Relaxed structures from a DFT study of EtOH adsorbed on bare Ru(0001)

They can include metastable forms and reference structures, such as a clean host or a free molecule. Learned potentials proposed many of the starting structures, and made any amorphous part.

A slab (C2H6ORu64), relaxed in r2SCAN+rVV10 with the first 32 atoms held:
73
Lattice="10.788 0 0 -5.394 9.3427 0 0 0 27" pbc="T T F"
Ru 0 1.557 5
Ru 2.697 1.557 5
Ru 5.394 1.557 5
Ru 8.091 1.557 5
Ru -1.349 3.893 5
Ru 1.349 3.893 5
Ru 4.045 3.893 5
Ru 6.743 3.893 5
Ru -2.697 6.229 5
Ru 0 6.229 5
Ru 2.697 6.229 5
Ru 5.394 6.229 5
Ru -4.045 8.564 5
Ru -1.349 8.564 5
Ru 1.349 8.564 5
Ru 4.045 8.564 5
Ru 1.349 0.779 7.126
Ru 4.045 0.779 7.126
Ru 6.743 0.779 7.126
Ru 9.44 0.779 7.126
Ru 0 3.114 7.126
Ru 2.697 3.114 7.126
Ru 5.394 3.114 7.126
Ru 8.091 3.114 7.126
Ru -1.349 5.45 7.126
Ru 1.349 5.45 7.126
Ru 4.045 5.45 7.126
Ru 6.743 5.45 7.126
Ru -2.697 7.786 7.126
Ru 0 7.786 7.126
Ru 2.697 7.786 7.126
Ru 5.394 7.786 7.126
Ru 2.707 1.552 9.244
Ru 5.403 1.551 9.246
Ru 8.103 1.552 9.24
Ru 4.054 3.888 9.249
Ru 6.752 3.887 9.245
Ru 0.011 6.222 9.243
Ru 2.705 6.222 9.249
Ru 5.403 6.223 9.243
Ru -4.036 8.562 9.25
Ru -1.338 8.56 9.247
Ru 1.356 8.56 9.246
Ru 4.056 8.56 9.245
Ru 0.01 1.553 9.251
Ru -1.338 3.889 9.251
Ru 1.358 3.89 9.251
Ru -2.685 6.222 9.252
Ru 1.361 0.752 11.292
Ru 4.05 0.774 11.297
Ru 6.755 0.783 11.3
Ru 9.431 0.755 11.29
Ru 0.012 3.109 11.338
Ru 2.724 3.114 11.296
Ru 5.406 3.109 11.297
Ru 8.071 3.108 11.287
Ru 6.75 5.443 11.296
Ru -1.357 5.464 11.292
Ru 1.366 5.473 11.291
Ru 4.052 5.451 11.294
Ru -2.689 7.786 11.298
Ru 0.004 7.779 11.298
Ru 2.7 7.784 11.298
Ru 5.397 7.787 11.296
O -0.098 3.117 13.586
H -1.004 2.784 13.676
H 2.591 3.24 13.684
H 0.958 1.348 13.917
C 0.783 2.312 14.417
C 2.063 3.066 14.635
H 1.876 4.039 15.091
H 2.735 2.486 15.27
H 0.266 2.126 15.362

A slab (C2H6ORu64), relaxed in r2SCAN+rVV10 with the first 32 atoms held:
73
Lattice="10.788 0 0 -5.394 9.3427 0 0 0 27" pbc="T T F"
Ru 0 1.557 5
Ru 2.697 1.557 5
Ru 5.394 1.557 5
Ru 8.091 1.557 5
Ru -1.349 3.893 5
Ru 1.349 3.893 5
Ru 4.045 3.893 5
Ru 6.743 3.893 5
Ru -2.697 6.229 5
Ru 0 6.229 5
Ru 2.697 6.229 5
Ru 5.394 6.229 5
Ru -4.045 8.564 5
Ru -1.349 8.564 5
Ru 1.349 8.564 5
Ru 4.045 8.564 5
Ru 1.349 0.779 7.126
Ru 4.045 0.779 7.126
Ru 6.743 0.779 7.126
Ru 9.44 0.779 7.126
Ru 0 3.114 7.126
Ru 2.697 3.114 7.126
Ru 5.394 3.114 7.126
Ru 8.091 3.114 7.126
Ru -1.349 5.45 7.126
Ru 1.349 5.45 7.126
Ru 4.045 5.45 7.126
Ru 6.743 5.45 7.126
Ru -2.697 7.786 7.126
Ru 0 7.786 7.126
Ru 2.697 7.786 7.126
Ru 5.394 7.786 7.126
Ru 2.707 1.552 9.249
Ru -1.338 3.888 9.246
Ru 1.358 3.886 9.24
Ru 4.055 3.887 9.245
Ru 6.753 3.887 9.242
Ru 0.01 6.224 9.247
Ru 2.705 6.224 9.246
Ru 5.404 6.225 9.249
Ru -4.036 8.558 9.248
Ru -1.34 8.559 9.242
Ru 1.358 8.558 9.247
Ru 4.055 8.558 9.241
Ru 0.009 1.551 9.252
Ru 5.401 1.551 9.251
Ru 8.102 1.551 9.251
Ru -2.688 6.226 9.25
Ru 1.349 0.773 11.335
Ru 4.072 0.78 11.292
Ru 6.747 0.773 11.298
Ru 9.419 0.778 11.292
Ru -0.003 3.134 11.29
Ru 2.714 3.135 11.289
Ru 5.395 3.111 11.296
Ru 8.101 3.111 11.296
Ru -1.341 5.449 11.299
Ru 1.353 5.437 11.3
Ru 4.047 5.448 11.298
Ru 6.748 5.45 11.297
Ru -2.684 7.761 11.292
Ru 0.001 7.786 11.298
Ru 2.705 7.785 11.298
Ru 5.39 7.756 11.291
O 1.424 0.827 13.557
H 1.522 1.774 13.741
H 10.178 0.739 14.011
H 5.711 8.576 14.132
C 0.335 0.301 14.36
C 0.58 0.573 15.822
H 0.605 1.647 16.023
H 1.523 0.133 16.146
H 10.56 0.143 16.415

A slab (C2H6ORu64), relaxed in r2SCAN+rVV10 with the first 32 atoms held:
73
Lattice="10.788 0 0 -5.394 9.3427 0 0 0 27" pbc="T T F"
Ru 0 1.557 5
Ru 2.697 1.557 5
Ru 5.394 1.557 5
Ru 8.091 1.557 5
Ru -1.349 3.893 5
Ru 1.349 3.893 5
Ru 4.045 3.893 5
Ru 6.743 3.893 5
Ru -2.697 6.229 5
Ru 0 6.229 5
Ru 2.697 6.229 5
Ru 5.394 6.229 5
Ru -4.045 8.564 5
Ru -1.349 8.564 5
Ru 1.349 8.564 5
Ru 4.045 8.564 5
Ru 1.349 0.779 7.126
Ru 4.045 0.779 7.126
Ru 6.743 0.779 7.126
Ru 9.44 0.779 7.126
Ru 0 3.114 7.126
Ru 2.697 3.114 7.126
Ru 5.394 3.114 7.126
Ru 8.091 3.114 7.126
Ru -1.349 5.45 7.126
Ru 1.349 5.45 7.126
Ru 4.045 5.45 7.126
Ru 6.743 5.45 7.126
Ru -2.697 7.786 7.126
Ru 0 7.786 7.126
Ru 2.697 7.786 7.126
Ru 5.394 7.786 7.126
Ru 5.401 1.551 9.249
Ru 8.102 1.551 9.249
Ru -1.337 3.887 9.248
Ru 1.359 3.887 9.241
Ru 6.751 3.889 9.242
Ru -2.688 6.226 9.248
Ru 0.011 6.223 9.247
Ru 2.705 6.224 9.246
Ru 5.404 6.224 9.249
Ru -4.036 8.558 9.248
Ru -1.34 8.56 9.243
Ru 1.358 8.558 9.247
Ru 4.057 8.559 9.24
Ru 0.01 1.552 9.251
Ru 2.707 1.552 9.25
Ru 4.054 3.887 9.25
Ru 1.358 0.774 11.336
Ru 4.073 0.777 11.291
Ru 6.748 0.773 11.299
Ru 9.421 0.779 11.291
Ru -0.01 3.134 11.289
Ru 2.715 3.13 11.293
Ru 5.397 3.111 11.296
Ru 8.101 3.109 11.297
Ru -1.342 5.448 11.298
Ru 1.352 5.441 11.3
Ru 6.748 5.45 11.296
Ru 4.049 5.45 11.298
Ru -2.679 7.764 11.29
Ru 0.001 7.785 11.298
Ru 2.709 7.788 11.3
Ru 5.385 7.762 11.291
O 1.339 0.868 13.558
H 0.53 1.369 13.744
H 5.902 8.364 14.059
H -3.119 8.5 14.101
C -4.05 9.006 14.368
C 1.283 0.017 15.832
H 0.352 0.535 16.073
H 2.123 0.653 16.112
H -4.074 8.448 16.43

A slab (C2H6ORu64), relaxed in rev-vdW-DF2 with the first 32 atoms held:
73
Lattice="10.8452 0 0 -5.4226 9.3922 0 0 0 27.1431" pbc="T T F"
Ru 0 1.565 5.026
Ru 2.711 1.565 5.026
Ru 5.423 1.565 5.026
Ru 8.134 1.565 5.026
Ru -1.356 3.914 5.026
Ru 1.356 3.914 5.026
Ru 4.066 3.914 5.026
Ru 6.779 3.914 5.026
Ru -2.711 6.262 5.026
Ru 0 6.262 5.026
Ru 2.711 6.262 5.026
Ru 5.423 6.262 5.026
Ru -4.066 8.609 5.026
Ru -1.356 8.609 5.026
Ru 1.356 8.609 5.026
Ru 4.066 8.609 5.026
Ru 1.356 0.783 7.164
Ru 4.066 0.783 7.164
Ru 6.779 0.783 7.164
Ru 9.49 0.783 7.164
Ru 0 3.131 7.164
Ru 2.711 3.131 7.164
Ru 5.423 3.131 7.164
Ru 8.134 3.131 7.164
Ru -1.356 5.479 7.164
Ru 1.356 5.479 7.164
Ru 4.066 5.479 7.164
Ru 6.779 5.479 7.164
Ru -2.711 7.827 7.164
Ru 0 7.827 7.164
Ru 2.711 7.827 7.164
Ru 5.423 7.827 7.164
Ru 0.008 1.562 9.3
Ru 2.719 1.562 9.292
Ru 5.429 1.561 9.294
Ru 8.143 1.562 9.288
Ru -1.348 3.91 9.299
Ru 1.363 3.911 9.299
Ru 4.073 3.909 9.296
Ru 6.786 3.909 9.292
Ru -2.701 6.256 9.299
Ru 0.008 6.256 9.291
Ru 2.716 6.256 9.297
Ru 5.43 6.257 9.291
Ru -4.06 8.609 9.296
Ru -1.348 8.606 9.294
Ru 1.361 8.607 9.293
Ru 4.075 8.606 9.293
Ru 8.113 3.125 11.349
Ru 1.368 0.758 11.353
Ru 4.069 0.78 11.358
Ru 6.788 0.787 11.36
Ru 9.479 0.762 11.351
Ru 0.01 3.125 11.399
Ru 2.737 3.13 11.356
Ru 5.43 3.126 11.358
Ru -1.365 5.494 11.354
Ru 1.371 5.501 11.353
Ru 4.071 5.479 11.355
Ru 6.783 5.473 11.356
Ru -2.705 7.827 11.358
Ru 0.003 7.821 11.359
Ru 2.713 7.826 11.358
Ru 5.424 7.828 11.356
H -1.058 2.787 13.718
O -0.138 3.125 13.661
H 2.552 3.247 13.826
H 0.918 1.341 13.997
C 0.726 2.305 14.509
C 2.003 3.059 14.77
H 1.807 4.03 15.245
H 0.175 2.104 15.442
H 2.665 2.463 15.416

A slab (C2H6ORu64), relaxed in vdW-DF2 with the first 32 atoms held:
73
Lattice="11.1785 0 0 -5.5893 9.6809 0 0 0 27.9774" pbc="T T F"
Ru 0 1.613 5.181
Ru 2.795 1.613 5.181
Ru 5.589 1.613 5.181
Ru 8.384 1.613 5.181
Ru -1.398 4.034 5.181
Ru 1.398 4.034 5.181
Ru 4.191 4.034 5.181
Ru 6.987 4.034 5.181
Ru -2.795 6.455 5.181
Ru 0 6.455 5.181
Ru 2.795 6.455 5.181
Ru 5.589 6.455 5.181
Ru -4.191 8.874 5.181
Ru -1.398 8.874 5.181
Ru 1.398 8.874 5.181
Ru 4.191 8.874 5.181
Ru 1.398 0.807 7.384
Ru 4.191 0.807 7.384
Ru 6.987 0.807 7.384
Ru 9.782 0.807 7.384
Ru 0 3.227 7.384
Ru 2.795 3.227 7.384
Ru 5.589 3.227 7.384
Ru 8.384 3.227 7.384
Ru -1.398 5.647 7.384
Ru 1.398 5.647 7.384
Ru 4.191 5.647 7.384
Ru 6.987 5.647 7.384
Ru -2.795 8.068 7.384
Ru 0 8.068 7.384
Ru 2.795 8.068 7.384
Ru 5.589 8.068 7.384
Ru 0.008 1.613 9.589
Ru 2.801 1.61 9.576
Ru 5.596 1.609 9.579
Ru 8.393 1.61 9.573
Ru -1.389 4.029 9.587
Ru 1.403 4.03 9.587
Ru 4.196 4.03 9.58
Ru 6.994 4.03 9.577
Ru -2.785 6.449 9.584
Ru 0.007 6.449 9.575
Ru 2.799 6.449 9.582
Ru 5.595 6.45 9.575
Ru -4.186 8.873 9.581
Ru -1.389 8.871 9.579
Ru 1.402 8.871 9.578
Ru 4.199 8.871 9.579
Ru 1.412 0.781 11.698
Ru 4.191 0.806 11.705
Ru 6.997 0.811 11.707
Ru 9.77 0.783 11.698
Ru 2.823 3.226 11.699
Ru 5.595 3.222 11.704
Ru 8.358 3.223 11.696
Ru 4.194 5.646 11.702
Ru 6.992 5.642 11.703
Ru -1.41 5.665 11.7
Ru 1.416 5.671 11.699
Ru -2.789 8.069 11.705
Ru 0.002 8.06 11.706
Ru 2.796 8.068 11.704
Ru 5.591 8.069 11.703
Ru 0.011 3.221 11.756
O -0.158 3.301 14.135
H -1.097 3.063 14.236
H 2.532 3.361 14.483
H 0.832 1.505 14.626
C 0.645 2.48 15.085
C 1.937 3.219 15.391
H 1.734 4.199 15.827
H 0.039 2.343 15.982
H 2.536 2.634 16.093
